Relaxed crystal structures

Ag16Cd8Si7CS32 (Cm), relaxed in r2SCANh:
{"group": "Cm", "cell": {"a": 19.22, "b": 15.18, "c": 13.138, "beta": 133.04}, "sites": [["Ag", "4b", 0, 0.1115, 0], ["Ag", "4b", 0.0047, 0.1199, 0.5001], ["Ag", "4b", 0.0104, 0.382, 0.0065], ["Ag", "4b", 0.0168, 0.3856, 0.5131], ["Ag", "4b", 0.3322, 0.3758, 0.0701], ["Ag", "4b", 0.3353, 0.1305, 0.0782], ["Ag", "4b", 0.3346, 0.3751, 0.5917], ["Ag", "4b", 0.3386, 0.129, 0.5824], ["Cd", "2a", 0.1023, 0, 0.3583], ["Cd", "2a", 0.1035, 0, 0.8578], ["Cd", "2a", 0.6058, 0, 0.371], ["Cd", "2a", 0.612, 0, 0.8624], ["Cd", "4b", 0.2392, 0.2549, 0.7417], ["Cd", "4b", 0.2404, 0.2499, 0.2463], ["Si", "2a", 0.2597, 0, 0.7622], ["Si", "2a", 0.2642, 0, 0.2667], ["Si", "2a", 0.7602, 0, 0.272], ["Si", "4b", 0.0819, 0.2487, 0.3339], ["Si", "4b", 0.0852, 0.251, 0.8398], ["C", "2a", 0.76, 0, 0.7651], ["S", "2a", 0.1188, 0, 0.6795], ["S", "2a", 0.1242, 0, 0.1872], ["S", "2a", 0.2618, 0, 0.6029], ["S", "2a", 0.2633, 0, 0.1042], ["S", "2a", 0.6196, 0, 0.1901], ["S", "2a", 0.6378, 0, 0.6937], ["S", "2a", 0.7612, 0, 0.6251], ["S", "2a", 0.7645, 0, 0.1152], ["S", "4b", 0.0044, 0.1361, 0.3086], ["S", "4b", 0.0073, 0.3621, 0.3125], ["S", "4b", 0.0099, 0.1377, 0.8181], ["S", "4b", 0.0112, 0.3662, 0.8157], ["S", "4b", 0.0786, 0.2459, 0.1687], ["S", "4b", 0.0814, 0.2494, 0.6745], ["S", "4b", 0.2232, 0.2478, 0.5321], ["S", "4b", 0.2266, 0.2523, 0.038], ["S", "4b", 0.3261, 0.401, 0.876], ["S", "4b", 0.335, 0.115, 0.8873], ["S", "4b", 0.3348, 0.3862, 0.3992], ["S", "4b", 0.3411, 0.1136, 0.3934]]}

Ag16Cd7SnSi8S32 (Cm), relaxed in r2SCANh:
{"group": "Cm", "cell": {"a": 19.078, "b": 15.573, "c": 13.18, "beta": 132.91}, "sites": [["Ag", "4b", 0, 0.1186, 0], ["Ag", "4b", 0.0003, 0.3777, 0.0142], ["Ag", "4b", 0.001, 0.1247, 0.5051], ["Ag", "4b", 0.1731, 0.1305, 0.9229], ["Ag", "4b", 0.1741, 0.3697, 0.4288], ["Ag", "4b", 0.1746, 0.3683, 0.9295], ["Ag", "4b", 0.1789, 0.1238, 0.4338], ["Ag", "4b", 0.4994, 0.1207, 0.5033], ["Cd", "2a", 0.4064, 0, 0.1732], ["Cd", "2a", 0.8944, 0, 0.6484], ["Cd", "2a", 0.9062, 0, 0.1689], ["Cd", "4b", 0.2673, 0.2518, 0.7806], ["Cd", "4b", 0.2679, 0.2496, 0.2831], ["Sn", "2a", 0.4417, 0, 0.7027], ["Si", "2a", 0.2452, 0, 0.2524], ["Si", "2a", 0.2552, 0, 0.7642], ["Si", "2a", 0.7469, 0, 0.7604], ["Si", "2a", 0.7491, 0, 0.2584], ["Si", "4b", 0.4245, 0.2514, 0.1868], ["Si", "4b", 0.4254, 0.2592, 0.6906], ["S", "2a", 0.2417, 0, 0.0877], ["S", "2a", 0.2662, 0, 0.6123], ["S", "2a", 0.387, 0, 0.449], ["S", "2a", 0.3945, 0, 0.9661], ["S", "2a", 0.739, 0, 0.5916], ["S", "2a", 0.7429, 0, 0.0909], ["S", "2a", 0.8886, 0, 0.9576], ["S", "2a", 0.8918, 0, 0.4533], ["S", "4b", 0.0004, 0.1369, 0.313], ["S", "4b", 0.0079, 0.3402, 0.836], ["S", "4b", 0.1724, 0.112, 0.2352], ["S", "4b", 0.1718, 0.3879, 0.7375], ["S", "4b", 0.1759, 0.3882, 0.2401], ["S", "4b", 0.1771, 0.1112, 0.7349], ["S", "4b", 0.2824, 0.2486, 0.1036], ["S", "4b", 0.2817, 0.2511, 0.6017], ["S", "4b", 0.4265, 0.2539, 0.0277], ["S", "4b", 0.4277, 0.2497, 0.5312], ["S", "4b", 0.4963, 0.374, 0.805], ["S", "4b", 0.4987, 0.1389, 0.3111]]}

Ag16Cd8ZrSi7S32 (Cm), relaxed in r2SCANh:
{"group": "Cm", "cell": {"a": 19.357, "b": 15.403, "c": 13.245, "beta": 133.08}, "sites": [["Ag", "4b", 0, 0.1211, 0], ["Ag", "4b", 0.0018, 0.1239, 0.4996], ["Ag", "4b", 0.007, 0.3794, 0.006], ["Ag", "4b", 0.0099, 0.375, 0.5105], ["Ag", "4b", 0.3297, 0.3698, 0.5779], ["Ag", "4b", 0.3325, 0.3701, 0.0781], ["Ag", "4b", 0.3329, 0.1325, 0.5901], ["Ag", "4b", 0.3339, 0.132, 0.0789], ["Cd", "2a", 0.091, 0, 0.8249], ["Cd", "2a", 0.0972, 0, 0.3481], ["Cd", "2a", 0.5995, 0, 0.8396], ["Cd", "2a", 0.6006, 0, 0.3412], ["Cd", "4b", 0.2356, 0.2564, 0.2245], ["Cd", "4b", 0.2378, 0.2501, 0.7294], ["Zr", "2a", 0.2595, 0, 0.2502], ["Si", "2a", 0.2558, 0, 0.7532], ["Si", "2a", 0.7538, 0, 0.7442], ["Si", "2a", 0.7562, 0, 0.246], ["Si", "4b", 0.079, 0.2508, 0.8204], ["Si", "4b", 0.0822, 0.2492, 0.3222], ["S", "2a", 0.1012, 0, 0.0266], ["S", "2a", 0.1144, 0, 0.5572], ["S", "2a", 0.2559, 0, 0.9141], ["S", "2a", 0.2584, 0, 0.4298], ["S", "2a", 0.6131, 0, 0.5471], ["S", "2a", 0.6157, 0, 0.0486], ["S", "2a", 0.7575, 0, 0.9084], ["S", "2a", 0.7587, 0, 0.4092], ["S", "4b", 0.0022, 0.1402, 0.6901], ["S", "4b", 0.0042, 0.3636, 0.6954], ["S", "4b", 0.0064, 0.1364, 0.1963], ["S", "4b", 0.0079, 0.3622, 0.1971], ["S", "4b", 0.0769, 0.2489, 0.979], ["S", "4b", 0.0819, 0.2475, 0.4822], ["S", "4b", 0.2193, 0.251, 0.9029], ["S", "4b", 0.2222, 0.2484, 0.4039], ["S", "4b", 0.3284, 0.3876, 0.7666], ["S", "4b", 0.3314, 0.3891, 0.2679], ["S", "4b", 0.3319, 0.1123, 0.7789], ["S", "4b", 0.3404, 0.1298, 0.2758]]}

Ag15CuCd8Si8S32 (P1), relaxed in r2SCANh:
{"group": "P1", "cell": {"a": 12.277, "b": 12.289, "c": 12.282, "alpha": 115.3, "beta": 102.74, "gamma": 110.52}, "sites": [["Cu", "1a", 0.7845, 0.4046, 0.3721], ["Ag", "1a", 0.4571, 0.8348, 0.1198], ["Ag", "1a", 0.5326, 0.4116, 0.1178], ["Ag", "1a", 0.218, 0.8356, 0.8821], ["Ag", "1a", 0.2943, 0.4143, 0.8785], ["Ag", "1a", 0.9497, 0.8246, 0.6192], ["Ag", "1a", 0.0326, 0.4114, 0.6205], ["Ag", "1a", 0.7178, 0.8371, 0.3783], ["Ag", "1a", 0.2958, 0.915, 0.3787], ["Ag", "1a", 0.9569, 0.3447, 0.1273], ["Ag", "1a", 0.036, 0.9117, 0.1216], ["Ag", "1a", 0.7156, 0.3365, 0.8779], ["Ag", "1a", 0.7937, 0.9131, 0.8801], ["Ag", "1a", 0.4548, 0.3381, 0.6186], ["Ag", "1a", 0.5304, 0.9111, 0.6128], ["Ag", "1a", 0.2108, 0.3346, 0.3776], ["Cd", "1a", 0.3189, 0.0585, 0.74], ["Cd", "1a", 0.4345, 0.1771, 0.2386], ["Cd", "1a", 0.8201, 0.0668, 0.2453], ["Cd", "1a", 0.9298, 0.171, 0.7411], ["Cd", "1a", 0.818, 0.5596, 0.735], ["Cd", "1a", 0.9283, 0.6657, 0.2441], ["Cd", "1a", 0.3163, 0.558, 0.2404], ["Cd", "1a", 0.4375, 0.6792, 0.7419], ["Si", "1a", 0.1611, 0.1528, 0.9907], ["Si", "1a", 0.5929, 0.0848, 0.9949], ["Si", "1a", 0.6626, 0.1594, 0.4896], ["Si", "1a", 0.0872, 0.0781, 0.492], ["Si", "1a", 0.6642, 0.6561, 0.9914], ["Si", "1a", 0.0866, 0.5791, 0.9927], ["Si", "1a", 0.157, 0.6503, 0.4941], ["Si", "1a", 0.5871, 0.5759, 0.4855], ["S", "1a", 0.303, 0.237, 0.9332], ["S", "1a", 0.4504, 0.886, 0.9372], ["S", "1a", 0.1588, 0.8128, 0.6559], ["S", "1a", 0.6044, 0.2548, 0.162], ["S", "1a", 0.4745, 0.0303, 0.3251], ["S", "1a", 0.7794, 0.1052, 0.0531], ["S", "1a", 0.201, 0.0282, 0.0541], ["S", "1a", 0.5516, 0.1037, 0.8273], ["S", "1a", 0.8023, 0.2513, 0.4319], ["S", "1a", 0.9478, 0.8794, 0.4372], ["S", "1a", 0.6628, 0.8163, 0.153], ["S", "1a", 0.0895, 0.2425, 0.653], ["S", "1a", 0.9735, 0.0244, 0.825], ["S", "1a", 0.2766, 0.1041, 0.5534], ["S", "1a", 0.7005, 0.031, 0.549], ["S", "1a", 0.0487, 0.1013, 0.3272], ["S", "1a", 0.8059, 0.7375, 0.9323], ["S", "1a", 0.9461, 0.3797, 0.9355], ["S", "1a", 0.6582, 0.3145, 0.6524], ["S", "1a", 0.0876, 0.74, 0.1556], ["S", "1a", 0.9622, 0.5196, 0.3365], ["S", "1a", 0.2753, 0.6033, 0.0532], ["S", "1a", 0.6994, 0.5278, 0.0521], ["S", "1a", 0.0498, 0.6036, 0.8286], ["S", "1a", 0.2949, 0.7328, 0.4313], ["S", "1a", 0.4425, 0.3801, 0.4305], ["S", "1a", 0.1561, 0.3106, 0.1508], ["S", "1a", 0.5957, 0.7445, 0.6489], ["S", "1a", 0.4756, 0.5313, 0.8277], ["S", "1a", 0.7703, 0.5832, 0.5327], ["S", "1a", 0.2023, 0.5285, 0.5578], ["S", "1a", 0.5488, 0.6037, 0.3238]]}

Ag16Cd8GeSi7S32 (Cm), relaxed in r2SCANh:
{"group": "Cm", "cell": {"a": 19.33, "b": 15.318, "c": 13.21, "beta": 133.06}, "sites": [["Ag", "4b", 0, 0.1199, 0], ["Ag", "4b", 0.0013, 0.1212, 0.5018], ["Ag", "4b", 0.3272, 0.13, 0.0766], ["Ag", "4b", 0.3271, 0.1302, 0.5767], ["Ag", "4b", 0.328, 0.3681, 0.5797], ["Ag", "4b", 0.3276, 0.3699, 0.0765], ["Ag", "4b", 0.4978, 0.1217, 0.9982], ["Ag", "4b", 0.4993, 0.1205, 0.4994], ["Cd", "2a", 0.0954, 0, 0.3366], ["Cd", "2a", 0.0953, 0, 0.8365], ["Cd", "2a", 0.5942, 0, 0.3368], ["Cd", "2a", 0.5937, 0, 0.8335], ["Cd", "4b", 0.232, 0.2485, 0.2226], ["Cd", "4b", 0.2319, 0.25, 0.7232], ["Ge", "2a", 0.7509, 0, 0.2437], ["Si", "2a", 0.251, 0, 0.7429], ["Si", "2a", 0.2517, 0, 0.2437], ["Si", "2a", 0.7514, 0, 0.7443], ["Si", "4b", 0.0757, 0.25, 0.3175], ["Si", "4b", 0.0755, 0.2498, 0.8177], ["S", "2a", 0.1114, 0, 0.0457], ["S", "2a", 0.1106, 0, 0.545], ["S", "2a", 0.2538, 0, 0.4067], ["S", "2a", 0.2536, 0, 0.9064], ["S", "2a", 0.6049, 0, 0.0377], ["S", "2a", 0.6109, 0, 0.5466], ["S", "2a", 0.7531, 0, 0.907], ["S", "2a", 0.7547, 0, 0.4148], ["S", "4b", 0.0004, 0.1368, 0.6915], ["S", "4b", 0.0002, 0.3629, 0.1911], ["S", "4b", 0.0007, 0.1369, 0.1913], ["S", "4b", 0.0735, 0.2498, 0.9765], ["S", "4b", 0.0739, 0.2506, 0.4766], ["S", "4b", 0.2159, 0.25, 0.3996], ["S", "4b", 0.2158, 0.2499, 0.9], ["S", "4b", 0.3259, 0.113, 0.766], ["S", "4b", 0.3272, 0.1125, 0.2672], ["S", "4b", 0.3269, 0.387, 0.769], ["S", "4b", 0.3295, 0.3827, 0.2689], ["S", "4b", 0.4998, 0.1377, 0.6903]]}

Ag16HgCd7Si8S32 (Cm), relaxed in r2SCANh:
{"group": "Cm", "cell": {"a": 19.32, "b": 15.287, "c": 13.204, "beta": 133.09}, "sites": [["Ag", "4b", 0, 0.12, 0], ["Ag", "4b", 0.0002, 0.1196, 0.5002], ["Ag", "4b", 0.0004, 0.3785, 0.0009], ["Ag", "4b", 0.1722, 0.1302, 0.9222], ["Ag", "4b", 0.1722, 0.1308, 0.4224], ["Ag", "4b", 0.1724, 0.3699, 0.9225], ["Ag", "4b", 0.1726, 0.3699, 0.4229], ["Ag", "4b", 0.4997, 0.1203, 0.4997], ["Hg", "2a", 0.4027, 0, 0.6456], ["Cd", "2a", 0.4044, 0, 0.1457], ["Cd", "2a", 0.9043, 0, 0.1454], ["Cd", "2a", 0.9043, 0, 0.6454], ["Cd", "4b", 0.2679, 0.25, 0.2589], ["Cd", "4b", 0.2678, 0.2501, 0.759], ["Si", "2a", 0.2482, 0, 0.24], ["Si", "2a", 0.2483, 0, 0.7408], ["Si", "2a", 0.7481, 0, 0.2403], ["Si", "2a", 0.748, 0, 0.7403], ["Si", "4b", 0.4242, 0.2501, 0.1665], ["Si", "4b", 0.4241, 0.2501, 0.6662], ["S", "2a", 0.2442, 0, 0.3971], ["S", "2a", 0.2459, 0, 0.8992], ["S", "2a", 0.3886, 0, 0.3231], ["S", "2a", 0.3897, 0, 0.8265], ["S", "2a", 0.7458, 0, 0.399], ["S", "2a", 0.7458, 0, 0.899], ["S", "2a", 0.8885, 0, 0.3227], ["S", "2a", 0.8884, 0, 0.8227], ["S", "4b", 0.1728, 0.1131, 0.1133], ["S", "4b", 0.1731, 0.113, 0.6138], ["S", "4b", 0.1728, 0.3869, 0.1135], ["S", "4b", 0.1726, 0.3869, 0.6135], ["S", "4b", 0.2839, 0.2501, 0.4679], ["S", "4b", 0.2839, 0.25, 0.9682], ["S", "4b", 0.4264, 0.2503, 0.3296], ["S", "4b", 0.4261, 0.2502, 0.8291], ["S", "4b", 0.4995, 0.3631, 0.1901], ["S", "4b", 0.4997, 0.137, 0.1908], ["S", "4b", 0.4999, 0.1373, 0.6903], ["S", "4b", 0.4996, 0.3631, 0.6902]]}

NaAg15Cd8Si8S32 (P1), relaxed in r2SCANh:
{"group": "P1", "cell": {"a": 12.356, "b": 12.339, "c": 12.345, "alpha": 115.36, "beta": 103.35, "gamma": 110.03}, "sites": [["Na", "1a", 0.8005, 0.4132, 0.3727], ["Ag", "1a", 0.4552, 0.8361, 0.1187], ["Ag", "1a", 0.5346, 0.4132, 0.1202], ["Ag", "1a", 0.2137, 0.8341, 0.876], ["Ag", "1a", 0.2956, 0.4144, 0.8815], ["Ag", "1a", 0.9553, 0.8344, 0.6179], ["Ag", "1a", 0.0354, 0.4116, 0.6187], ["Ag", "1a", 0.7152, 0.8333, 0.3792], ["Ag", "1a", 0.2932, 0.911, 0.3792], ["Ag", "1a", 0.9543, 0.3291, 0.1142], ["Ag", "1a", 0.0316, 0.9153, 0.1172], ["Ag", "1a", 0.7175, 0.336, 0.882], ["Ag", "1a", 0.7952, 0.9156, 0.8804], ["Ag", "1a", 0.4566, 0.3337, 0.6195], ["Ag", "1a", 0.5417, 0.9173, 0.6271], ["Ag", "1a", 0.2171, 0.3354, 0.379], ["Cd", "1a", 0.3183, 0.0597, 0.7404], ["Cd", "1a", 0.4285, 0.1691, 0.2416], ["Cd", "1a", 0.8167, 0.0562, 0.2415], ["Cd", "1a", 0.9332, 0.1735, 0.7405], ["Cd", "1a", 0.8172, 0.558, 0.7422], ["Cd", "1a", 0.9348, 0.679, 0.2379], ["Cd", "1a", 0.3193, 0.5601, 0.2413], ["Cd", "1a", 0.4277, 0.6682, 0.7385], ["Si", "1a", 0.1621, 0.1535, 0.9911], ["Si", "1a", 0.5845, 0.077, 0.9904], ["Si", "1a", 0.6621, 0.1512, 0.4931], ["Si", "1a", 0.0885, 0.0802, 0.4914], ["Si", "1a", 0.6606, 0.6525, 0.9914], ["Si", "1a", 0.0888, 0.5803, 0.9903], ["Si", "1a", 0.1662, 0.6569, 0.4891], ["Si", "1a", 0.5885, 0.5805, 0.4945], ["S", "1a", 0.3023, 0.2362, 0.9339], ["S", "1a", 0.4448, 0.8783, 0.9314], ["S", "1a", 0.1602, 0.8128, 0.6498], ["S", "1a", 0.5819, 0.2365, 0.1488], ["S", "1a", 0.4739, 0.0256, 0.3287], ["S", "1a", 0.7737, 0.1028, 0.055], ["S", "1a", 0.1983, 0.0257, 0.0515], ["S", "1a", 0.5499, 0.1042, 0.8284], ["S", "1a", 0.8021, 0.2325, 0.4361], ["S", "1a", 0.9476, 0.8826, 0.4334], ["S", "1a", 0.6576, 0.8106, 0.1524], ["S", "1a", 0.0922, 0.2436, 0.6538], ["S", "1a", 0.9739, 0.0273, 0.8269], ["S", "1a", 0.2757, 0.1024, 0.5519], ["S", "1a", 0.7008, 0.0254, 0.5549], ["S", "1a", 0.0498, 0.1044, 0.3274], ["S", "1a", 0.8004, 0.7357, 0.934], ["S", "1a", 0.9484, 0.3826, 0.9331], ["S", "1a", 0.66, 0.3108, 0.654], ["S", "1a", 0.093, 0.7466, 0.1502], ["S", "1a", 0.9839, 0.5346, 0.32], ["S", "1a", 0.2765, 0.604, 0.0533], ["S", "1a", 0.7003, 0.5278, 0.0544], ["S", "1a", 0.0494, 0.6022, 0.8249], ["S", "1a", 0.3116, 0.7416, 0.4386], ["S", "1a", 0.4481, 0.3814, 0.4353], ["S", "1a", 0.1611, 0.3132, 0.1525], ["S", "1a", 0.5885, 0.7414, 0.6555], ["S", "1a", 0.4728, 0.525, 0.8266], ["S", "1a", 0.7761, 0.6064, 0.5582], ["S", "1a", 0.1971, 0.5264, 0.5494], ["S", "1a", 0.5505, 0.6028, 0.329]]}

Ag16MgCd7Si8S32 (Cm), relaxed in r2SCANh:
{"group": "Cm", "cell": {"a": 19.301, "b": 15.258, "c": 13.179, "beta": 133.05}, "sites": [["Ag", "4b", 0, 0.1163, 0], ["Ag", "4b", 0.0004, 0.3792, 0.5027], ["Ag", "4b", 0.0013, 0.1187, 0.5056], ["Ag", "4b", 0.0012, 0.3807, 0.0033], ["Ag", "4b", 0.1719, 0.1295, 0.9231], ["Ag", "4b", 0.1727, 0.1291, 0.4248], ["Ag", "4b", 0.1746, 0.3705, 0.9273], ["Ag", "4b", 0.1746, 0.3721, 0.4254], ["Mg", "2a", 0.9062, 0, 0.6481], ["Cd", "2a", 0.4059, 0, 0.1491], ["Cd", "2a", 0.4072, 0, 0.6492], ["Cd", "2a", 0.9062, 0, 0.1479], ["Cd", "4b", 0.2691, 0.2502, 0.7624], ["Cd", "4b", 0.2697, 0.2497, 0.2632], ["Si", "2a", 0.2494, 0, 0.2434], ["Si", "2a", 0.2492, 0, 0.7431], ["Si", "2a", 0.7485, 0, 0.7408], ["Si", "2a", 0.7506, 0, 0.2451], ["Si", "4b", 0.4251, 0.2509, 0.6701], ["Si", "4b", 0.4257, 0.2501, 0.1696], ["S", "2a", 0.2482, 0, 0.4033], ["S", "2a", 0.2476, 0, 0.9026], ["S", "2a", 0.3895, 0, 0.8249], ["S", "2a", 0.39, 0, 0.3264], ["S", "2a", 0.7479, 0, 0.9014], ["S", "2a", 0.7537, 0, 0.4095], ["S", "2a", 0.8872, 0, 0.8162], ["S", "2a", 0.8902, 0, 0.3249], ["S", "4b", 0.0009, 0.137, 0.1917], ["S", "4b", 0.0014, 0.3632, 0.1943], ["S", "4b", 0.0017, 0.3617, 0.6947], ["S", "4b", 0.173, 0.3865, 0.6152], ["S", "4b", 0.1739, 0.1132, 0.1166], ["S", "4b", 0.1736, 0.1132, 0.6165], ["S", "4b", 0.1744, 0.3871, 0.1182], ["S", "4b", 0.2848, 0.2494, 0.4718], ["S", "4b", 0.285, 0.2495, 0.9717], ["S", "4b", 0.428, 0.2501, 0.8341], ["S", "4b", 0.4282, 0.2512, 0.3332], ["S", "4b", 0.498, 0.3663, 0.6931]]}

CaAg16Cd7Si8S32 (Cm), relaxed in r2SCANh:
{"group": "Cm", "cell": {"a": 19.288, "b": 15.41, "c": 13.21, "beta": 133.13}, "sites": [["Ag", "4b", 0, 0.1195, 0], ["Ag", "4b", 0.0009, 0.122, 0.5022], ["Ag", "4b", 0.0007, 0.3778, 0.5025], ["Ag", "4b", 0.0021, 0.3795, 0.9998], ["Ag", "4b", 0.3237, 0.1312, 0.0758], ["Ag", "4b", 0.326, 0.132, 0.5761], ["Ag", "4b", 0.3266, 0.3707, 0.5791], ["Ag", "4b", 0.3291, 0.3687, 0.0773], ["Ca", "2a", 0.589, 0, 0.3259], ["Cd", "2a", 0.0953, 0, 0.8366], ["Cd", "2a", 0.1011, 0, 0.3467], ["Cd", "2a", 0.5951, 0, 0.8375], ["Cd", "4b", 0.2325, 0.2491, 0.7226], ["Cd", "4b", 0.2339, 0.2505, 0.225], ["Si", "2a", 0.2527, 0, 0.2455], ["Si", "2a", 0.2526, 0, 0.7462], ["Si", "2a", 0.7512, 0, 0.748], ["Si", "2a", 0.7565, 0, 0.2478], ["Si", "4b", 0.0739, 0.2456, 0.3144], ["Si", "4b", 0.0759, 0.2499, 0.8187], ["S", "2a", 0.1113, 0, 0.5495], ["S", "2a", 0.1121, 0, 0.0469], ["S", "2a", 0.2556, 0, 0.9102], ["S", "2a", 0.258, 0, 0.4116], ["S", "2a", 0.6107, 0, 0.5524], ["S", "2a", 0.6135, 0, 0.0503], ["S", "2a", 0.7556, 0, 0.913], ["S", "2a", 0.7615, 0, 0.4123], ["S", "4b", 0.0006, 0.1374, 0.6925], ["S", "4b", 0.0005, 0.3627, 0.6934], ["S", "4b", 0.003, 0.1311, 0.1943], ["S", "4b", 0.0735, 0.2496, 0.4753], ["S", "4b", 0.0747, 0.2487, 0.9784], ["S", "4b", 0.2157, 0.251, 0.3999], ["S", "4b", 0.2161, 0.2507, 0.8995], ["S", "4b", 0.3261, 0.3876, 0.7691], ["S", "4b", 0.3274, 0.1123, 0.7683], ["S", "4b", 0.3278, 0.1127, 0.2692], ["S", "4b", 0.3288, 0.3865, 0.2675], ["S", "4b", 0.4938, 0.1476, 0.1799]]}

Ag2CdSiS4 (Pmn21), relaxed in HSEsol:
{"group": "Pmn2_1", "cell": {"a": 7.608, "b": 6.957, "c": 6.534}, "sites": [["Ag", "4b", 0.2418, 0.1725, 0], ["Cd", "2a", 0, 0.3611, 0.4837], ["Si", "2a", 0, 0.6752, 0.9847], ["S", "2a", 0, 0.3905, 0.8699], ["S", "2a", 0, 0.6805, 0.3093], ["S", "4b", 0.2265, 0.8272, 0.8805]]}

Ag16Cd7SnSi8S32 (Cm), relaxed in HSEsol:
{"group": "Cm", "cell": {"a": 18.867, "b": 15.512, "c": 13.041, "beta": 133.08}, "sites": [["Ag", "4b", 0, 0.1195, 0], ["Ag", "4b", 0.0004, 0.3768, 0.9892], ["Ag", "4b", 0.0014, 0.3781, 0.4975], ["Ag", "4b", 0.3207, 0.3756, 0.5672], ["Ag", "4b", 0.3247, 0.1303, 0.0711], ["Ag", "4b", 0.326, 0.1295, 0.5724], ["Ag", "4b", 0.3262, 0.371, 0.0768], ["Ag", "4b", 0.4991, 0.376, 0.4964], ["Cd", "2a", 0.0926, 0, 0.8315], ["Cd", "2a", 0.1036, 0, 0.3502], ["Cd", "2a", 0.5919, 0, 0.8277], ["Cd", "4b", 0.2331, 0.2501, 0.7202], ["Cd", "4b", 0.2335, 0.2483, 0.222], ["Sn", "2a", 0.5584, 0, 0.296], ["Si", "2a", 0.2508, 0, 0.7426], ["Si", "2a", 0.2526, 0, 0.2408], ["Si", "2a", 0.7453, 0, 0.2376], ["Si", "2a", 0.7535, 0, 0.7472], ["Si", "4b", 0.0745, 0.2403, 0.3112], ["Si", "4b", 0.0756, 0.2487, 0.8146], ["S", "2a", 0.1063, 0, 0.5455], ["S", "2a", 0.1089, 0, 0.0416], ["S", "2a", 0.257, 0, 0.9115], ["S", "2a", 0.261, 0, 0.4115], ["S", "2a", 0.6033, 0, 0.0344], ["S", "2a", 0.61, 0, 0.5481], ["S", "2a", 0.7367, 0, 0.3931], ["S", "2a", 0.7572, 0, 0.9133], ["S", "4b", 0.001, 0.3614, 0.6886], ["S", "4b", 0.0027, 0.1259, 0.1939], ["S", "4b", 0.0718, 0.2492, 0.4716], ["S", "4b", 0.0728, 0.2464, 0.9744], ["S", "4b", 0.2199, 0.2487, 0.4019], ["S", "4b", 0.2197, 0.2513, 0.9008], ["S", "4b", 0.3232, 0.3884, 0.2654], ["S", "4b", 0.3247, 0.1121, 0.7615], ["S", "4b", 0.327, 0.3877, 0.7651], ["S", "4b", 0.3281, 0.1124, 0.2637], ["S", "4b", 0.4913, 0.1598, 0.1652], ["S", "4b", 0.4989, 0.3633, 0.6873]]}

Ag16HgCd7Si8S32 (Cm), relaxed in HSEsol:
{"group": "Cm", "cell": {"a": 19.09, "b": 15.214, "c": 13.073, "beta": 133.2}, "sites": [["Ag", "4b", 0, 0.1209, 0], ["Ag", "4b", 0.0002, 0.1207, 0.5003], ["Ag", "4b", 0.0005, 0.3778, 0.0009], ["Ag", "4b", 0.1719, 0.1291, 0.922], ["Ag", "4b", 0.1718, 0.1297, 0.4218], ["Ag", "4b", 0.172, 0.371, 0.4222], ["Ag", "4b", 0.1719, 0.3709, 0.9219], ["Ag", "4b", 0.4999, 0.1213, 0.4998], ["Hg", "2a", 0.404, 0, 0.6477], ["Cd", "2a", 0.4053, 0, 0.1474], ["Cd", "2a", 0.9052, 0, 0.1473], ["Cd", "2a", 0.9054, 0, 0.6474], ["Cd", "4b", 0.2666, 0.25, 0.2586], ["Cd", "4b", 0.2665, 0.25, 0.7586], ["Si", "2a", 0.2486, 0, 0.2409], ["Si", "2a", 0.2485, 0, 0.7412], ["Si", "2a", 0.7484, 0, 0.2408], ["Si", "2a", 0.7484, 0, 0.7409], ["Si", "4b", 0.4235, 0.2499, 0.6658], ["Si", "4b", 0.4235, 0.2501, 0.166], ["S", "2a", 0.2444, 0, 0.399], ["S", "2a", 0.2455, 0, 0.9004], ["S", "2a", 0.391, 0, 0.3262], ["S", "2a", 0.3918, 0, 0.829], ["S", "2a", 0.7456, 0, 0.4002], ["S", "2a", 0.7456, 0, 0.9003], ["S", "2a", 0.8908, 0, 0.3259], ["S", "2a", 0.8908, 0, 0.8258], ["S", "4b", 0.1725, 0.3867, 0.6128], ["S", "4b", 0.1726, 0.1133, 0.1128], ["S", "4b", 0.1727, 0.1132, 0.6129], ["S", "4b", 0.1726, 0.3867, 0.1127], ["S", "4b", 0.2812, 0.2501, 0.4661], ["S", "4b", 0.2811, 0.25, 0.9663], ["S", "4b", 0.4263, 0.2503, 0.331], ["S", "4b", 0.4261, 0.2501, 0.8307], ["S", "4b", 0.4995, 0.1368, 0.19], ["S", "4b", 0.4993, 0.3633, 0.1895], ["S", "4b", 0.4995, 0.3632, 0.6897], ["S", "4b", 0.4996, 0.1368, 0.6896]]}
